Relaxed surfaces of CoRh3Ir2P3 (Pmmm)

Miller indices refer to the conventional cell with roughly a = 3.9 Å, b = 3.9 Å, c = 16.4 Å. A slab's termination, or an adsorbate's site, needn't be the most stable one. Unless it was free, the lattice is the bulk crystal's, which may come from another functional.

A (100) slab (4 Co, 8 Ir, 12 P and 12 Rh atoms), relaxed in r2SCAN with the first 18 atoms held:
36
Lattice="3.8638 0 0 0 16.4162 0 0 0 20.1408" pbc="T T F"
P 0 2.654 5.944
Rh 1.932 3.998 5.916
P 0 8.208 5.943
Rh 1.932 12.418 5.916
P 0 13.762 5.944
Rh 1.932 6.821 5.953
Rh 1.932 9.595 5.953
Co 1.932 1.333 6.102
Co 1.932 15.083 6.102
P 1.932 0 7.854
Ir 0 1.349 7.854
Ir 0 4.084 7.854
P 1.932 5.432 7.854
Rh 0 6.839 7.854
Rh 0 9.577 7.854
P 1.932 10.984 7.854
Ir 0 12.332 7.854
Ir 0 15.067 7.854
Co 1.932 1.304 9.715
P 0 2.681 9.749
P 0 13.735 9.749
Co 1.932 15.112 9.715
Rh 1.932 4.031 9.779
Rh 1.932 6.812 9.8
P 0 8.208 9.834
Rh 1.932 9.604 9.8
Rh 1.932 12.385 9.779
P 1.932 0 11.546
Ir 0 1.361 11.564
Ir 0 15.055 11.564
Ir 0 4.071 11.68
P 1.932 5.424 11.727
Rh 0 6.833 11.725
Rh 0 9.583 11.725
P 1.932 10.992 11.727
Ir 0 12.345 11.68

A (100) slab (4 Co, 8 Ir, 12 P and 12 Rh atoms), relaxed in r2SCAN with the first 18 atoms held:
36
Lattice="3.8638 0 0 0 16.4162 0 0 0 20.1408" pbc="T T F"
P 1.932 5.428 5.925
Rh 0 6.839 5.938
Rh 0 9.577 5.938
P 1.932 10.988 5.925
P 1.932 0 6.025
Ir 0 1.363 6.014
Ir 0 4.075 5.951
Ir 0 12.341 5.951
Ir 0 15.054 6.014
Co 1.932 1.303 7.854
P 0 2.648 7.854
Rh 1.932 4.011 7.854
Rh 1.932 6.814 7.854
P 0 8.208 7.854
Rh 1.932 9.602 7.854
Rh 1.932 12.405 7.854
P 0 13.768 7.854
Co 1.932 15.113 7.854
P 1.932 0 9.688
Ir 0 1.345 9.718
Ir 0 15.072 9.718
Ir 0 4.082 9.801
P 1.932 5.43 9.842
Rh 0 6.837 9.78
Rh 0 9.579 9.78
P 1.932 10.986 9.842
Ir 0 12.334 9.801
Co 1.932 1.299 11.474
Co 1.932 15.117 11.474
P 0 2.61 11.668
Rh 1.932 3.958 11.737
Rh 1.932 6.824 11.7
P 0 8.208 11.692
Rh 1.932 9.592 11.7
Rh 1.932 12.458 11.737
P 0 13.807 11.668

A (100) slab with N added as an adsorbate (8 Co, 16 Ir, 1 N, 24 P and 24 Rh atoms), relaxed in r2SCAN with the first 36 atoms held:
73
Lattice="7.7277 0 0 0 16.4162 0 0 0 20.1408" pbc="T T F"
P 1.932 5.428 5.925
P 5.796 5.428 5.925
Rh 0 6.839 5.938
Rh 3.864 6.839 5.938
Rh 0 9.577 5.938
Rh 3.864 9.577 5.938
P 1.932 10.988 5.925
P 5.796 10.988 5.925
P 1.932 0 6.025
P 5.796 0 6.025
Ir 0 1.363 6.014
Ir 3.864 1.363 6.014
Ir 0 4.075 5.951
Ir 3.864 4.075 5.951
Ir 0 12.341 5.951
Ir 3.864 12.341 5.951
Ir 0 15.054 6.014
Ir 3.864 15.054 6.014
Co 1.932 1.303 7.854
Co 5.796 1.303 7.854
P 0 2.648 7.854
P 3.864 2.648 7.854
Rh 1.932 4.011 7.854
Rh 5.796 4.011 7.854
Rh 1.932 6.814 7.854
Rh 5.796 6.814 7.854
P 0 8.208 7.854
P 3.864 8.208 7.854
Rh 1.932 9.602 7.854
Rh 5.796 9.602 7.854
Rh 1.932 12.405 7.854
Rh 5.796 12.405 7.854
P 0 13.768 7.854
P 3.864 13.768 7.854
Co 1.932 15.113 7.854
Co 5.796 15.113 7.854
P 5.796 0 9.619
P 1.932 0 9.699
Ir 3.881 1.342 9.734
Ir 7.71 1.342 9.734
Ir 3.881 15.074 9.734
Ir 7.71 15.074 9.734
Ir 3.867 4.087 9.8
Ir 7.725 4.087 9.8
P 1.932 5.438 9.829
P 5.796 5.43 9.844
Rh 0 6.838 9.78
Rh 3.864 6.838 9.78
Rh 0 9.578 9.78
Rh 3.864 9.578 9.78
P 1.932 10.978 9.829
P 5.796 10.986 9.844
Ir 3.867 12.329 9.8
Ir 7.725 12.329 9.8
Co 1.932 1.322 11.467
Co 1.932 15.094 11.467
Co 5.796 1.257 11.582
Co 5.796 15.159 11.582
P 0.042 2.635 11.668
P 3.821 2.635 11.668
Rh 5.796 3.911 11.744
Rh 1.932 3.994 11.737
Rh 1.932 6.826 11.699
Rh 5.796 6.82 11.702
P 3.866 8.208 11.691
P 7.726 8.208 11.691
Rh 1.932 9.591 11.699
Rh 5.796 9.596 11.702
Rh 1.932 12.422 11.737
Rh 5.796 12.505 11.744
P 0.042 13.781 11.668
P 3.821 13.781 11.668
N 5.795 0 12.631

A (100) slab with N added as an adsorbate (8 Co, 16 Ir, 1 N, 24 P and 24 Rh atoms), relaxed in r2SCAN with the first 36 atoms held:
73
Lattice="7.7277 0 0 0 16.4162 0 0 0 20.1408" pbc="T T F"
P 0 2.654 5.944
P 3.864 2.654 5.944
Rh 1.932 3.998 5.916
Rh 5.796 3.998 5.916
P 0 8.208 5.943
P 3.864 8.208 5.943
Rh 1.932 12.418 5.916
Rh 5.796 12.418 5.916
P 0 13.762 5.944
P 3.864 13.762 5.944
Rh 1.932 6.821 5.953
Rh 5.796 6.821 5.953
Rh 1.932 9.595 5.953
Rh 5.796 9.595 5.953
Co 1.932 1.333 6.102
Co 5.796 1.333 6.102
Co 1.932 15.083 6.102
Co 5.796 15.083 6.102
P 1.932 0 7.854
P 5.796 0 7.854
Ir 0 1.349 7.854
Ir 3.864 1.349 7.854
Ir 0 4.084 7.854
Ir 3.864 4.084 7.854
P 1.932 5.432 7.854
P 5.796 5.432 7.854
Rh 0 6.839 7.854
Rh 3.864 6.839 7.854
Rh 0 9.577 7.854
Rh 3.864 9.577 7.854
P 1.932 10.984 7.854
P 5.796 10.984 7.854
Ir 0 12.332 7.854
Ir 3.864 12.332 7.854
Ir 0 15.067 7.854
Ir 3.864 15.067 7.854
Co 1.913 1.318 9.735
Co 5.815 1.318 9.735
P 0 2.653 9.717
P 3.864 2.697 9.739
P 3.864 13.736 9.747
Co 1.932 15.113 9.71
Co 5.796 15.113 9.71
Rh 1.889 4.033 9.814
Rh 5.839 4.033 9.814
Rh 1.931 6.823 9.8
Rh 5.797 6.823 9.8
P 0 8.214 9.838
P 3.864 8.223 9.823
Rh 1.93 9.613 9.8
Rh 5.797 9.613 9.8
Rh 1.931 12.393 9.776
Rh 5.796 12.393 9.776
P 0 13.748 9.758
P 1.961 16.409 11.534
P 5.767 16.409 11.534
Ir 3.864 1.387 11.559
Ir 0 15.111 11.568
Ir 3.864 15.056 11.566
Ir 0 1.389 11.674
Ir 3.864 4.073 11.673
P 1.976 5.474 11.732
P 5.751 5.474 11.732
Rh 0 6.795 11.741
Rh 3.864 6.86 11.733
Rh 0 9.599 11.72
Rh 3.864 9.596 11.72
P 1.929 11.005 11.725
P 5.799 11.005 11.725
Ir 3.864 12.348 11.674
Ir 0 12.369 11.671
Ir 0 4.1 11.805
N 0 2.706 12.971

A (100) slab with O added as an adsorbate (8 Co, 16 Ir, 1 O, 24 P and 24 Rh atoms), relaxed in r2SCAN with the first 36 atoms held:
73
Lattice="7.7277 0 0 0 16.4162 0 0 0 20.1408" pbc="T T F"
P 1.932 5.428 5.925
P 5.796 5.428 5.925
Rh 0 6.839 5.938
Rh 3.864 6.839 5.938
Rh 0 9.577 5.938
Rh 3.864 9.577 5.938
P 1.932 10.988 5.925
P 5.796 10.988 5.925
P 1.932 0 6.025
P 5.796 0 6.025
Ir 0 1.363 6.014
Ir 3.864 1.363 6.014
Ir 0 4.075 5.951
Ir 3.864 4.075 5.951
Ir 0 12.341 5.951
Ir 3.864 12.341 5.951
Ir 0 15.054 6.014
Ir 3.864 15.054 6.014
Co 1.932 1.303 7.854
Co 5.796 1.303 7.854
P 0 2.648 7.854
P 3.864 2.648 7.854
Rh 1.932 4.011 7.854
Rh 5.796 4.011 7.854
Rh 1.932 6.814 7.854
Rh 5.796 6.814 7.854
P 0 8.208 7.854
P 3.864 8.208 7.854
Rh 1.932 9.602 7.854
Rh 5.796 9.602 7.854
Rh 1.932 12.405 7.854
Rh 5.796 12.405 7.854
P 0 13.768 7.854
P 3.864 13.768 7.854
Co 1.932 15.113 7.854
Co 5.796 15.113 7.854
P 1.932 0 9.63
P 5.796 0 9.704
Ir 0.026 1.344 9.733
Ir 3.838 1.344 9.733
Ir 0.026 15.073 9.733
Ir 3.838 15.073 9.733
Ir 3.867 4.086 9.799
Ir 7.725 4.086 9.799
P 1.932 5.423 9.847
P 5.796 5.443 9.826
Rh 0.002 6.838 9.781
Rh 3.861 6.838 9.781
Rh 0.002 9.578 9.781
Rh 3.861 9.578 9.781
P 1.932 10.993 9.847
P 5.796 10.974 9.826
Ir 3.867 12.33 9.799
Ir 7.725 12.33 9.799
Co 5.796 1.338 11.455
Co 5.796 15.078 11.455
Co 1.932 1.258 11.587
Co 1.932 15.158 11.587
P 3.91 2.632 11.672
P 7.682 2.632 11.672
Rh 1.932 3.885 11.725
Rh 5.796 4.002 11.742
Rh 1.932 6.82 11.702
Rh 5.796 6.825 11.699
P 0.003 8.208 11.69
P 3.861 8.208 11.69
Rh 1.932 9.596 11.702
Rh 5.796 9.591 11.699
Rh 5.796 12.414 11.742
Rh 1.932 12.532 11.725
P 3.91 13.784 11.672
P 7.682 13.784 11.672
O 1.932 0 12.738
